Relaxed structures from a DFT study of Si in place of Al at the 180° domain wall on (21-30) in wurtzite AlN

They can include metastable forms and reference structures, such as a clean host or a free molecule. Learned potentials proposed many of the starting structures, and made any amorphous part.

The defect with the wall at one place (Al161N162Si, charge +1), relaxed in r2SCAN+rVV10:
324
Lattice="14.9181 0 0 0 8.2116 0 -0.0002 2.931 27.5021" pbc="T T T"
N 2.643 0.24 0.375
N 7.617 0.24 0.376
N 12.59 0.24 0.376
Al 4.558 0.252 0.38
Al 9.531 0.252 0.381
Al 14.505 0.252 0.381
N 0.157 1.985 0.716
Al 2.072 1.971 0.717
N 5.129 1.984 0.716
Al 7.045 1.971 0.717
N 10.103 1.984 0.716
Al 12.018 1.971 0.718
N 2.639 5.526 1.399
Al 4.56 5.529 1.405
N 7.613 5.526 1.399
Al 9.534 5.529 1.406
N 12.586 5.526 1.399
Al 14.507 5.529 1.406
N 0.17 7.279 1.714
Al 2.057 7.272 1.703
N 5.143 7.279 1.713
Al 7.03 7.272 1.703
N 10.116 7.279 1.714
Al 12.003 7.272 1.703
N 2.654 2.589 2.392
Al 4.545 2.588 2.384
N 7.627 2.589 2.392
Al 9.518 2.588 2.385
N 12.6 2.589 2.392
Al 14.491 2.588 2.386
N 0.168 4.341 2.735
Al 2.06 4.346 2.724
N 5.141 4.341 2.732
Al 7.033 4.346 2.723
N 10.115 4.341 2.733
Al 12.006 4.346 2.724
N 2.65 7.865 3.405
Al 4.547 7.867 3.406
N 7.623 7.865 3.405
Al 9.52 7.868 3.407
N 12.596 7.866 3.406
Al 14.493 7.868 3.408
N 0.164 1.415 3.749
Al 2.063 1.412 3.743
N 5.137 1.414 3.746
Al 7.035 1.412 3.743
N 10.11 1.415 3.747
Al 12.008 1.412 3.744
N 2.65 4.929 4.426
Al 4.548 4.93 4.423
N 7.623 4.929 4.425
Al 9.52 4.93 4.423
N 12.597 4.93 4.426
Al 14.494 4.93 4.426
N 0.165 6.691 4.764
Al 2.064 6.691 4.755
N 5.136 6.69 4.761
Al 7.036 6.69 4.755
N 10.11 6.691 4.762
Al 12.009 6.691 4.755
N 2.65 1.998 5.442
Al 4.549 1.998 5.435
N 7.623 1.999 5.44
Al 9.521 1.999 5.436
N 12.597 1.999 5.442
Al 14.494 1.999 5.438
N 0.165 3.758 5.79
Al 2.063 3.758 5.776
N 5.136 3.758 5.781
Al 7.034 3.758 5.774
N 10.111 3.758 5.782
Al 12.009 3.759 5.775
Al 4.549 7.276 6.45
N 2.65 7.276 6.457
N 7.622 7.276 6.456
Al 9.521 7.276 6.451
N 12.597 7.277 6.457
Al 14.494 7.277 6.452
N 0.164 0.826 6.802
Al 2.063 0.824 6.788
N 5.136 0.824 6.794
Al 7.034 0.824 6.787
N 10.109 0.825 6.796
Al 12.006 0.825 6.787
N 2.647 4.343 7.48
Al 4.547 4.343 7.468
N 7.622 4.343 7.475
Al 9.519 4.344 7.469
N 12.599 4.345 7.477
Al 14.496 4.345 7.477
N 0.165 6.107 7.82
Al 2.064 6.104 7.806
N 5.134 6.103 7.812
Al 7.033 6.103 7.805
N 10.11 6.104 7.814
Al 12.007 6.105 7.804
N 2.649 1.409 8.49
Al 4.549 1.409 8.481
N 7.621 1.41 8.488
Al 9.518 1.41 8.482
N 12.596 1.412 8.489
Al 14.492 1.411 8.486
Al 2.064 3.166 8.825
N 5.131 3.17 8.83
Al 7.031 3.169 8.821
N 10.11 3.169 8.83
Al 12.005 3.17 8.816
N 0.164 3.166 8.853
N 2.646 6.69 9.511
Al 4.549 6.689 9.501
N 7.619 6.689 9.507
Al 9.518 6.69 9.5
N 12.6 6.693 9.509
Al 14.497 6.697 9.504
N 5.131 8.45 9.845
Al 7.03 8.449 9.834
Al 2.064 8.452 9.835
N 10.11 8.451 9.845
Al 12.003 8.451 9.83
N 0.164 8.466 9.863
N 2.634 3.745 10.534
Al 4.544 3.753 10.516
N 7.622 3.752 10.521
Al 9.518 3.757 10.513
N 12.6 3.756 10.521
Al 14.487 3.771 10.519
Al 12 5.516 10.844
N 0.165 5.514 10.865
Al 2.064 5.511 10.851
N 5.127 5.511 10.863
Al 7.028 5.51 10.85
N 10.11 5.514 10.859
N 2.64 9.042 11.539
Al 4.544 9.033 11.536
N 7.627 9.038 11.533
Al 9.516 9.032 11.536
N 12.606 9.044 11.536
Al 14.486 9.017 11.554
Al 12.001 2.579 11.849
Al 2.078 2.582 11.9
N 5.136 2.576 11.871
Al 7.025 2.578 11.87
N 10.125 2.58 11.882
N 0.136 2.608 11.988
N 7.629 6.099 12.549
N 12.611 6.103 12.546
Al 14.487 6.095 12.543
N 2.644 6.091 12.558
Al 4.542 6.104 12.558
Al 9.513 6.104 12.552
Al 12.014 7.851 12.848
N 0.157 7.832 12.873
Al 2.086 7.845 12.859
Al 7.044 7.849 12.852
N 10.104 7.848 12.862
N 5.118 7.852 12.865
Al 4.579 3.192 13.548
N 7.605 3.183 13.545
Al 9.506 3.199 13.537
N 12.686 3.209 13.519
Si 14.468 3.196 13.545
N 2.663 3.176 13.556
N 0.13 4.815 13.867
Al 2.1 4.894 13.883
N 5.126 4.929 13.889
Al 7.039 4.919 13.879
N 10.12 4.915 13.877
Al 12.015 4.939 13.874
N 7.152 8.447 14.631
Al 0.268 8.469 14.627
N 2.168 8.459 14.635
Al 5.239 8.456 14.644
Al 10.197 8.463 14.636
N 12.126 8.464 14.623
N 14.62 2.052 14.888
Al 2.77 1.965 14.985
N 4.674 1.978 14.979
Al 7.714 1.968 14.98
N 9.64 1.987 14.966
Al 12.668 1.973 14.977
N 2.15 5.527 15.64
N 12.131 5.528 15.645
Al 0.245 5.526 15.669
Al 5.237 5.529 15.67
N 7.155 5.524 15.654
Al 10.201 5.526 15.664
N 14.588 7.289 15.944
Al 2.759 7.272 15.962
N 4.642 7.274 15.969
Al 7.736 7.27 15.964
N 9.627 7.276 15.964
Al 12.697 7.278 15.96
Al 0.282 2.609 16.64
N 2.16 2.591 16.638
N 7.141 2.589 16.649
Al 10.211 2.588 16.646
N 12.112 2.594 16.632
Al 5.252 2.588 16.651
Al 2.756 4.349 16.98
N 4.644 4.342 16.983
Al 7.733 4.346 16.986
N 9.627 4.341 16.985
N 14.587 4.346 16.979
Al 12.695 4.353 16.987
Al 0.271 7.868 17.661
N 2.164 7.864 17.651
Al 5.244 7.867 17.669
N 7.142 7.865 17.656
Al 10.214 7.867 17.669
N 12.113 7.867 17.651
Al 2.756 9.622 18.004
N 4.652 9.626 17.998
Al 7.729 9.622 18.008
N 9.629 9.626 17.996
Al 12.695 9.624 18.001
N 14.596 9.632 17.964
Al 0.268 4.935 18.686
N 2.163 4.931 18.669
Al 5.242 4.931 18.685
N 7.139 4.929 18.676
Al 10.212 4.931 18.688
N 12.11 4.932 18.674
Al 2.754 6.692 19.016
N 4.651 6.691 19.012
Al 7.725 6.691 19.018
N 9.625 6.691 19.012
Al 12.695 6.694 19.017
N 14.595 6.695 19.003
Al 0.265 10.212 19.686
N 2.161 10.21 19.685
Al 5.24 10.21 19.699
N 7.138 10.209 19.693
Al 10.212 10.21 19.699
N 12.112 10.211 19.685
Al 2.753 3.758 20.032
N 4.65 3.757 20.029
Al 7.725 3.758 20.037
N 9.624 3.758 20.031
Al 12.697 3.76 20.035
N 14.595 3.758 20.023
Al 0.266 7.278 20.709
N 2.163 7.277 20.703
Al 5.239 7.277 20.713
N 7.137 7.277 20.707
Al 10.211 7.277 20.714
N 12.11 7.278 20.704
Al 2.752 9.037 21.049
N 4.649 9.037 21.046
N 9.624 9.037 21.047
Al 12.697 9.037 21.049
N 14.595 9.039 21.035
Al 7.726 9.036 21.053
Al 0.266 4.343 21.726
N 2.163 4.344 21.719
Al 5.238 4.344 21.729
N 7.136 4.344 21.724
Al 10.211 4.344 21.731
N 12.109 4.344 21.721
Al 2.752 6.103 22.065
N 4.65 6.103 22.061
Al 7.724 6.103 22.067
N 9.623 6.104 22.062
Al 12.697 6.104 22.066
N 14.595 6.104 22.057
Al 0.264 9.623 22.742
N 2.163 9.623 22.738
Al 5.237 9.622 22.747
N 7.137 9.623 22.743
Al 10.21 9.623 22.748
N 12.11 9.623 22.739
Al 2.753 3.172 23.078
N 4.649 3.172 23.078
Al 7.726 3.171 23.081
N 9.623 3.172 23.079
Al 12.699 3.172 23.079
N 14.595 3.172 23.075
Al 0.266 6.69 23.756
N 2.163 6.687 23.754
Al 5.238 6.69 23.759
N 7.137 6.687 23.757
Al 10.211 6.69 23.759
N 12.11 6.687 23.755
Al 2.753 8.446 24.094
N 4.65 8.448 24.098
Al 7.727 8.445 24.097
N 9.624 8.448 24.098
Al 12.699 8.446 24.095
N 14.596 8.448 24.093
Al 0.268 3.756 24.778
N 2.159 3.76 24.769
Al 5.24 3.756 24.779
N 7.132 3.76 24.771
Al 10.213 3.756 24.78
N 12.105 3.76 24.77
Al 2.756 5.514 25.116
N 4.646 5.513 25.11
Al 7.729 5.514 25.118
N 9.62 5.513 25.111
Al 12.701 5.514 25.117
N 14.592 5.513 25.109
Al 0.271 9.041 25.797
N 2.157 9.034 25.788
Al 5.243 9.041 25.799
N 7.13 9.034 25.79
Al 10.217 9.041 25.8
N 12.104 9.034 25.788
Al 2.74 10.784 26.096
N 4.66 10.787 26.103
Al 7.713 10.784 26.098
N 9.634 10.787 26.104
Al 12.686 10.784 26.097
N 14.606 10.787 26.103
Al 0.256 6.13 26.784
N 2.171 6.117 26.785
Al 5.229 6.13 26.784
N 7.144 6.118 26.787
Al 10.202 6.13 26.785
N 12.118 6.117 26.786
Al 2.742 7.85 27.121
Al 7.715 7.85 27.122
Al 12.688 7.85 27.122
N 4.657 7.861 27.127
N 9.631 7.862 27.128
N 14.603 7.862 27.127

The defect with the wall at one place (Al161N162Si, charge +1), relaxed in r2SCAN+rVV10:
324
Lattice="14.9181 0 0 0 8.2116 0 -0.0002 2.931 27.5021" pbc="T T T"
N 2.643 0.24 0.375
N 7.616 0.24 0.376
N 12.589 0.24 0.376
Al 4.558 0.252 0.38
Al 9.531 0.252 0.381
Al 14.504 0.252 0.381
N 0.156 1.984 0.717
Al 2.072 1.971 0.717
N 5.129 1.984 0.715
Al 7.044 1.971 0.717
N 10.102 1.984 0.717
Al 12.018 1.971 0.719
N 2.64 5.526 1.399
Al 4.56 5.529 1.405
N 7.613 5.526 1.399
Al 9.534 5.529 1.406
N 12.586 5.526 1.4
Al 14.506 5.529 1.407
N 0.17 7.279 1.714
Al 2.057 7.272 1.702
N 5.143 7.279 1.712
Al 7.03 7.272 1.702
N 10.116 7.279 1.714
Al 12.003 7.273 1.704
N 2.654 2.589 2.392
Al 4.545 2.588 2.384
N 7.627 2.589 2.392
Al 9.518 2.588 2.385
N 12.6 2.589 2.393
Al 14.491 2.588 2.386
N 0.169 4.342 2.736
Al 2.061 4.346 2.723
N 5.141 4.342 2.732
Al 7.033 4.346 2.723
N 10.115 4.342 2.733
Al 12.007 4.346 2.725
N 2.65 7.866 3.404
Al 4.548 7.868 3.405
N 7.623 7.866 3.404
Al 9.52 7.868 3.407
N 12.596 7.866 3.406
Al 14.493 7.868 3.407
N 0.165 1.415 3.749
Al 2.063 1.412 3.743
N 5.137 1.415 3.745
Al 7.035 1.412 3.743
N 10.11 1.415 3.747
Al 12.008 1.413 3.744
N 2.651 4.93 4.426
Al 4.548 4.93 4.422
N 7.624 4.93 4.425
Al 9.521 4.93 4.424
N 12.598 4.93 4.427
Al 14.494 4.93 4.427
N 0.165 6.691 4.763
Al 2.065 6.691 4.754
N 5.137 6.691 4.76
Al 7.037 6.691 4.754
N 10.111 6.691 4.761
Al 12.01 6.691 4.756
N 2.651 1.999 5.441
Al 4.55 1.999 5.434
N 7.624 1.999 5.44
Al 9.522 1.999 5.436
N 12.598 1.999 5.443
Al 14.495 1.999 5.438
N 0.166 3.758 5.79
Al 2.064 3.758 5.775
N 5.137 3.758 5.78
Al 7.036 3.758 5.774
N 10.112 3.758 5.783
Al 12.009 3.759 5.777
Al 4.55 7.278 6.448
N 2.651 7.277 6.456
N 7.624 7.277 6.455
Al 9.522 7.277 6.45
N 12.598 7.278 6.458
Al 14.495 7.278 6.451
N 0.166 0.826 6.802
Al 2.064 0.825 6.788
N 5.137 0.825 6.795
Al 7.036 0.825 6.789
N 10.111 0.826 6.797
Al 12.007 0.825 6.79
N 2.649 4.344 7.478
Al 4.549 4.345 7.467
N 7.623 4.344 7.475
Al 9.521 4.345 7.47
N 12.6 4.345 7.48
Al 14.497 4.346 7.476
N 0.166 6.108 7.818
Al 2.065 6.105 7.803
N 5.136 6.104 7.81
Al 7.035 6.104 7.803
N 10.111 6.105 7.813
Al 12.008 6.105 7.804
N 2.651 1.411 8.49
Al 4.551 1.411 8.481
N 7.622 1.411 8.49
Al 9.52 1.412 8.484
N 12.598 1.412 8.492
Al 14.492 1.413 8.486
Al 2.066 3.169 8.823
N 5.134 3.172 8.83
Al 7.035 3.171 8.822
N 10.112 3.171 8.833
Al 12.006 3.17 8.821
N 0.166 3.168 8.852
N 2.649 6.692 9.506
Al 4.551 6.69 9.496
N 7.621 6.69 9.504
Al 9.519 6.691 9.498
N 12.601 6.692 9.508
Al 14.496 6.697 9.499
N 5.133 8.45 9.844
Al 7.034 8.45 9.838
Al 12.005 8.449 9.835
Al 2.067 8.452 9.836
N 10.112 8.45 9.846
N 0.166 8.464 9.861
N 2.639 3.752 10.53
Al 4.549 3.756 10.517
N 7.625 3.756 10.524
Al 9.523 3.758 10.52
N 12.601 3.758 10.529
Al 14.489 3.772 10.521
Al 2.066 5.519 10.847
Al 12.002 5.521 10.847
N 0.168 5.518 10.86
N 5.131 5.517 10.858
Al 7.032 5.517 10.851
N 10.112 5.518 10.858
N 2.637 9.038 11.54
Al 4.548 9.036 11.53
N 7.624 9.034 11.537
Al 9.521 9.034 11.532
N 12.603 9.034 11.54
Al 14.489 9.018 11.546
Al 2.083 2.584 11.882
N 5.133 2.581 11.874
Al 7.03 2.579 11.866
N 10.125 2.584 11.886
Al 12.01 2.575 11.854
N 0.135 2.612 11.98
N 7.629 6.106 12.55
N 12.611 6.104 12.549
Al 14.49 6.09 12.538
N 2.644 6.101 12.552
Al 4.547 6.101 12.551
Al 9.519 6.099 12.551
N 0.172 7.838 12.894
Al 2.065 7.856 12.892
N 5.132 7.859 12.888
Al 7.029 7.861 12.891
N 10.119 7.854 12.887
Al 12.001 7.858 12.89
N 2.674 3.168 13.565
Al 4.563 3.174 13.572
N 7.624 3.17 13.565
Al 9.504 3.175 13.571
N 12.713 3.172 13.566
Si 14.486 3.174 13.569
N 0.13 4.814 13.859
Al 2.105 4.905 13.871
N 5.121 4.924 13.88
Al 7.042 4.922 13.871
N 10.124 4.909 13.871
Al 12.028 4.932 13.872
Al 14.504 8.476 14.544
N 2.623 8.468 14.564
Al 4.554 8.474 14.562
N 7.62 8.468 14.559
Al 9.533 8.479 14.554
N 12.602 8.473 14.553
N 0.133 2.068 14.816
Al 2.1 1.996 14.889
N 5.124 1.993 14.903
Al 7.04 1.983 14.897
N 10.127 2.002 14.885
Al 12.026 1.979 14.906
N 2.148 5.515 15.633
N 7.147 5.52 15.648
N 12.131 5.521 15.643
Al 0.248 5.522 15.662
Al 5.234 5.53 15.66
Al 10.207 5.53 15.655
Al 2.736 7.246 15.996
N 4.647 7.258 15.987
Al 7.722 7.25 15.994
N 9.64 7.263 15.982
Al 12.689 7.255 15.993
N 14.613 7.267 15.968
Al 0.244 2.613 16.678
N 2.15 2.588 16.656
Al 5.232 2.597 16.686
N 7.15 2.595 16.669
Al 10.203 2.598 16.679
N 12.13 2.597 16.665
Al 2.751 4.337 16.976
N 4.634 4.344 16.98
Al 7.734 4.34 16.98
N 9.624 4.346 16.979
Al 12.696 4.345 16.988
N 14.583 4.351 16.981
Al 0.27 7.863 17.661
N 2.156 7.864 17.659
Al 5.241 7.866 17.661
N 7.133 7.869 17.658
Al 10.215 7.865 17.661
N 12.109 7.869 17.657
Al 2.75 9.621 17.997
N 4.64 9.621 17.997
Al 7.729 9.624 18
N 9.623 9.621 17.996
Al 12.697 9.624 18.001
N 14.59 9.621 17.978
Al 0.266 4.937 18.688
N 2.161 4.931 18.666
Al 5.239 4.934 18.683
N 7.137 4.932 18.67
Al 10.21 4.936 18.686
N 12.108 4.935 18.674
Al 2.753 6.689 19.021
N 4.649 6.693 19.012
Al 7.723 6.691 19.02
N 9.623 6.694 19.012
Al 12.694 6.692 19.023
N 14.593 6.694 19.009
Al 0.264 10.208 19.694
N 2.16 10.207 19.685
Al 5.238 10.208 19.7
N 7.135 10.207 19.69
Al 10.211 10.209 19.701
N 12.109 10.208 19.689
Al 2.75 3.756 20.03
N 4.648 3.757 20.025
Al 7.722 3.757 20.032
N 9.622 3.757 20.027
Al 12.694 3.758 20.034
N 14.593 3.756 20.023
Al 0.264 7.277 20.713
N 2.161 7.276 20.705
Al 5.237 7.277 20.713
N 7.135 7.277 20.707
Al 10.208 7.278 20.714
N 12.107 7.278 20.708
Al 2.75 9.036 21.05
N 4.647 9.036 21.046
N 9.621 9.037 21.047
N 14.593 9.037 21.041
Al 7.723 9.037 21.052
Al 12.695 9.037 21.053
Al 0.264 4.342 21.727
N 2.161 4.343 21.718
Al 5.237 4.343 21.727
N 7.135 4.343 21.721
Al 10.208 4.343 21.729
N 12.107 4.344 21.722
Al 2.75 6.102 22.066
N 4.648 6.102 22.061
Al 7.723 6.103 22.067
N 9.621 6.103 22.062
Al 12.695 6.103 22.067
N 14.593 6.102 22.059
Al 0.263 9.622 22.745
N 2.162 9.622 22.739
Al 5.236 9.622 22.747
N 7.135 9.622 22.742
Al 10.208 9.622 22.748
N 12.108 9.623 22.742
Al 2.752 3.171 23.078
N 4.648 3.172 23.077
Al 7.724 3.171 23.079
N 9.621 3.172 23.078
Al 12.697 3.172 23.08
N 14.594 3.171 23.076
Al 0.264 6.689 23.758
N 2.162 6.686 23.755
Al 5.237 6.689 23.759
N 7.135 6.686 23.756
Al 10.21 6.689 23.759
N 12.108 6.687 23.757
Al 2.752 8.445 24.095
N 4.649 8.447 24.097
Al 7.725 8.445 24.096
N 9.622 8.447 24.098
Al 12.698 8.445 24.096
N 14.595 8.447 24.096
Al 0.267 3.755 24.779
N 2.158 3.76 24.768
Al 5.239 3.755 24.779
N 7.131 3.76 24.77
Al 10.212 3.756 24.78
N 12.104 3.76 24.771
Al 2.755 5.513 25.117
N 4.645 5.512 25.11
Al 7.728 5.514 25.117
N 9.619 5.512 25.111
Al 12.7 5.514 25.118
N 14.591 5.512 25.11
Al 0.27 9.04 25.799
N 2.157 9.034 25.788
Al 5.243 9.04 25.799
N 7.129 9.034 25.79
Al 10.216 9.04 25.8
N 12.103 9.034 25.79
Al 2.739 10.784 26.096
N 4.66 10.787 26.103
Al 7.712 10.784 26.097
N 9.633 10.787 26.104
Al 12.685 10.784 26.098
N 14.606 10.787 26.103
Al 0.255 6.13 26.785
N 2.171 6.117 26.786
Al 5.228 6.13 26.784
N 7.144 6.118 26.786
Al 10.201 6.13 26.785
N 12.117 6.117 26.787
Al 2.742 7.849 27.121
Al 7.715 7.85 27.122
Al 12.688 7.85 27.123
N 4.656 7.861 27.127
N 9.63 7.861 27.128
N 14.603 7.861 27.128

The defect with the wall at one place (Al161N162Si, charge +1), relaxed in r2SCAN+rVV10:
324
Lattice="14.9181 0 0 0 8.2116 0 -0.0002 2.931 27.5021" pbc="T T T"
N 2.643 0.24 0.375
N 7.616 0.24 0.376
N 12.589 0.24 0.376
Al 4.558 0.252 0.38
Al 9.531 0.252 0.381
Al 14.504 0.252 0.381
N 0.157 1.984 0.717
Al 2.072 1.971 0.717
N 5.129 1.984 0.716
Al 7.045 1.971 0.718
N 10.102 1.984 0.717
Al 12.018 1.971 0.719
N 2.64 5.526 1.399
Al 4.56 5.529 1.404
N 7.613 5.526 1.399
Al 9.534 5.529 1.406
N 12.586 5.526 1.4
Al 14.506 5.529 1.406
N 0.17 7.279 1.715
Al 2.057 7.272 1.702
N 5.143 7.279 1.713
Al 7.03 7.272 1.702
N 10.116 7.279 1.714
Al 12.003 7.273 1.704
N 2.654 2.589 2.392
Al 4.545 2.588 2.384
N 7.627 2.589 2.392
Al 9.518 2.588 2.385
N 12.6 2.589 2.393
Al 14.491 2.588 2.386
N 0.168 4.342 2.735
Al 2.061 4.346 2.723
N 5.141 4.342 2.732
Al 7.033 4.346 2.723
N 10.114 4.342 2.733
Al 12.006 4.346 2.724
N 2.65 7.866 3.405
Al 4.547 7.868 3.405
N 7.623 7.866 3.404
Al 9.52 7.868 3.407
N 12.596 7.866 3.406
Al 14.493 7.868 3.407
N 0.165 1.415 3.749
Al 2.063 1.413 3.743
N 5.137 1.415 3.745
Al 7.035 1.412 3.743
N 10.11 1.415 3.747
Al 12.008 1.413 3.744
N 2.65 4.93 4.425
Al 4.548 4.931 4.422
N 7.624 4.93 4.424
Al 9.521 4.931 4.423
N 12.597 4.93 4.427
Al 14.494 4.93 4.426
N 0.165 6.691 4.764
Al 2.064 6.691 4.754
N 5.137 6.691 4.76
Al 7.037 6.691 4.754
N 10.11 6.691 4.762
Al 12.009 6.691 4.756
N 2.651 1.999 5.441
Al 4.549 1.999 5.434
N 7.623 1.999 5.441
Al 9.521 2 5.436
N 12.597 2 5.443
Al 14.494 1.999 5.438
N 0.165 3.759 5.789
Al 2.063 3.759 5.774
N 5.136 3.758 5.78
Al 7.035 3.759 5.774
N 10.111 3.759 5.783
Al 12.009 3.759 5.776
Al 4.549 7.278 6.449
N 2.65 7.278 6.456
N 7.623 7.277 6.455
Al 9.521 7.278 6.451
N 12.597 7.278 6.458
Al 14.494 7.279 6.451
N 0.165 0.827 6.802
Al 2.063 0.825 6.788
N 5.136 0.825 6.795
Al 7.035 0.825 6.789
N 10.11 0.826 6.797
Al 12.006 0.825 6.79
N 2.648 4.345 7.477
Al 4.548 4.345 7.466
N 7.622 4.345 7.474
Al 9.52 4.345 7.469
N 12.599 4.345 7.479
Al 14.495 4.346 7.475
N 0.165 6.108 7.818
Al 2.064 6.106 7.804
N 5.135 6.105 7.811
Al 7.033 6.105 7.804
N 10.11 6.105 7.813
Al 12.007 6.106 7.805
N 2.649 1.412 8.49
Al 4.549 1.411 8.481
N 7.621 1.411 8.49
Al 9.519 1.412 8.484
N 12.596 1.412 8.493
Al 14.491 1.413 8.486
Al 2.064 3.169 8.821
N 5.133 3.172 8.828
Al 7.033 3.171 8.821
N 10.111 3.171 8.831
Al 12.005 3.171 8.819
N 0.164 3.168 8.851
N 2.647 6.693 9.507
Al 4.549 6.691 9.497
N 7.62 6.691 9.505
Al 9.517 6.692 9.499
N 12.599 6.693 9.508
Al 14.494 6.699 9.499
Al 2.065 8.453 9.836
N 5.132 8.451 9.845
Al 7.032 8.451 9.838
N 10.11 8.452 9.847
Al 12.004 8.45 9.836
N 0.164 8.466 9.862
N 2.637 3.753 10.526
Al 4.547 3.756 10.514
N 7.624 3.757 10.521
Al 9.52 3.758 10.516
N 12.6 3.758 10.525
Al 14.486 3.773 10.518
Al 2.065 5.518 10.849
Al 12.001 5.52 10.849
N 0.166 5.517 10.86
N 5.129 5.515 10.858
Al 7.031 5.516 10.854
N 10.11 5.517 10.858
N 2.636 9.041 11.541
Al 4.547 9.036 11.533
N 7.623 9.038 11.538
Al 9.52 9.035 11.536
N 12.602 9.038 11.543
Al 14.488 9.02 11.549
Al 2.082 2.589 11.881
N 5.132 2.584 11.871
Al 7.029 2.584 11.865
N 10.125 2.588 11.883
Al 12.01 2.58 11.854
N 0.134 2.617 11.978
Al 4.547 6.102 12.547
Al 9.518 6.101 12.545
Al 14.486 6.094 12.53
N 2.637 6.095 12.554
N 7.622 6.1 12.551
N 12.601 6.098 12.55
N 0.166 7.842 12.896
Al 2.066 7.855 12.885
N 5.127 7.861 12.89
Al 7.03 7.86 12.884
N 10.111 7.858 12.89
Al 11.999 7.858 12.884
N 2.67 3.174 13.561
Al 4.564 3.169 13.568
N 7.621 3.174 13.563
Al 9.505 3.169 13.568
N 12.711 3.176 13.564
Si 14.487 3.167 13.568
N 0.14 4.818 13.881
Al 2.08 4.912 13.902
N 5.135 4.928 13.903
Al 7.027 4.931 13.908
N 10.131 4.914 13.898
Al 12.01 4.943 13.909
N 2.646 8.454 14.578
Al 4.544 8.453 14.59
N 7.63 8.451 14.579
Al 9.516 8.456 14.587
N 12.612 8.454 14.575
Al 14.485 8.452 14.573
N 0.131 2.058 14.81
Al 2.106 1.996 14.88
N 5.12 1.988 14.897
Al 7.041 1.985 14.888
N 10.123 1.994 14.879
Al 12.027 1.98 14.896
N 2.624 5.524 15.569
Al 4.554 5.541 15.576
N 7.62 5.533 15.572
Al 9.533 5.545 15.572
N 12.601 5.536 15.568
Al 14.503 5.542 15.583
N 0.163 7.28 15.89
Al 2.081 7.264 15.912
N 5.122 7.272 15.915
Al 7.043 7.263 15.912
N 10.11 7.276 15.907
Al 12.018 7.267 15.913
N 2.15 2.577 16.649
Al 0.25 2.614 16.669
Al 5.235 2.598 16.678
N 7.147 2.587 16.662
Al 10.206 2.6 16.671
N 12.129 2.59 16.657
Al 2.737 4.311 17.012
N 4.647 4.326 17.002
Al 7.721 4.317 17.01
N 9.639 4.331 16.999
Al 12.684 4.323 17.015
N 14.605 4.337 17
Al 0.255 7.871 17.694
N 2.172 7.867 17.681
Al 5.228 7.875 17.7
N 7.147 7.873 17.683
Al 10.201 7.874 17.697
N 12.124 7.872 17.681
Al 2.755 9.613 17.994
N 4.639 9.625 17.997
Al 7.733 9.618 17.995
N 9.622 9.625 17.993
Al 12.701 9.618 17.996
N 14.59 9.625 17.975
Al 0.27 4.935 18.684
N 2.158 4.931 18.674
Al 5.242 4.933 18.678
N 7.133 4.935 18.674
Al 10.214 4.934 18.679
N 12.107 4.937 18.677
Al 2.755 6.689 19.017
N 4.645 6.686 19.016
Al 7.726 6.692 19.016
N 9.62 6.688 19.015
Al 12.698 6.694 19.018
N 14.591 6.689 19.012
Al 0.266 10.213 19.694
N 2.162 10.209 19.682
Al 5.24 10.212 19.7
N 7.138 10.21 19.687
Al 10.213 10.213 19.699
N 12.112 10.211 19.686
Al 2.753 3.755 20.037
N 4.65 3.759 20.029
Al 7.725 3.757 20.036
N 9.623 3.76 20.028
Al 12.696 3.758 20.038
N 14.594 3.758 20.025
Al 0.267 7.276 20.716
N 2.163 7.274 20.706
Al 5.24 7.275 20.717
N 7.136 7.275 20.708
Al 10.211 7.276 20.717
N 12.109 7.276 20.708
Al 2.75 9.035 21.047
N 4.649 9.036 21.044
Al 7.723 9.036 21.049
N 9.623 9.037 21.044
Al 12.695 9.037 21.049
N 14.595 9.037 21.038
Al 0.265 4.342 21.728
N 2.162 4.343 21.721
Al 5.238 4.343 21.729
N 7.136 4.344 21.722
Al 10.21 4.344 21.729
N 12.108 4.344 21.723
Al 2.751 6.102 22.067
N 4.649 6.102 22.063
Al 7.724 6.103 22.067
N 9.622 6.103 22.063
Al 12.696 6.103 22.068
N 14.594 6.102 22.061
Al 0.264 9.622 22.744
N 2.163 9.621 22.738
Al 5.237 9.622 22.746
N 7.136 9.622 22.74
Al 10.209 9.622 22.747
N 12.109 9.622 22.74
Al 2.753 3.17 23.079
N 4.649 3.171 23.078
Al 7.725 3.171 23.079
N 9.622 3.171 23.078
Al 12.698 3.171 23.08
N 14.595 3.171 23.077
Al 0.265 6.689 23.759
N 2.163 6.686 23.756
Al 5.238 6.689 23.76
N 7.136 6.686 23.757
Al 10.211 6.689 23.76
N 12.109 6.687 23.757
Al 2.753 8.445 24.094
N 4.65 8.447 24.097
Al 7.726 8.445 24.095
N 9.623 8.448 24.098
Al 12.699 8.445 24.095
N 14.596 8.447 24.095
Al 0.267 3.755 24.779
N 2.159 3.759 24.769
Al 5.24 3.755 24.779
N 7.132 3.76 24.77
Al 10.213 3.755 24.78
N 12.105 3.76 24.771
Al 2.755 5.513 25.117
N 4.646 5.512 25.111
Al 7.728 5.513 25.118
N 9.619 5.512 25.112
Al 12.701 5.513 25.118
N 14.592 5.512 25.111
Al 0.27 9.04 25.798
N 2.157 9.034 25.788
Al 5.243 9.04 25.799
N 7.13 9.034 25.789
Al 10.216 9.041 25.799
N 12.103 9.034 25.789
Al 2.74 10.784 26.096
N 4.66 10.787 26.103
Al 7.713 10.784 26.097
N 9.633 10.787 26.104
Al 12.685 10.784 26.098
N 14.606 10.787 26.104
Al 0.256 6.13 26.785
N 2.171 6.117 26.786
Al 5.229 6.13 26.785
N 7.144 6.117 26.787
Al 10.202 6.13 26.785
N 12.117 6.117 26.788
Al 2.742 7.849 27.121
Al 7.715 7.85 27.122
Al 12.688 7.85 27.122
N 4.657 7.861 27.126
N 9.63 7.861 27.127
N 14.603 7.862 27.127
